Relaxed crystal structures

RbNiF4 (Pmma), relaxed in r2SCAN+U:
{"group": "Pmma", "cell": {"a": 7.467, "b": 3.84, "c": 5.984}, "sites": [["Rb", "2f", 0.25, 0.5, 0.5504], ["Ni", "2a", 0, 0, 0], ["F", "2b", 0, 0.5, 0], ["F", "2e", 0.25, 0, 0.9198], ["F", "4i", 0.0451, 0, 0.2903]]}

RbNiF4 (P21/c), relaxed in r2SCAN+U:
{"group": "P2_1/c", "cell": {"a": 6.12, "b": 5.359, "c": 5.2, "beta": 91.55}, "sites": [["Rb", "2d", 0.5, 0, 0.5], ["Ni", "2a", 0, 0, 0], ["F", "4e", 0.0373, 0.177, 0.2991], ["F", "4e", 0.2904, 0.9632, -0.0091]]}
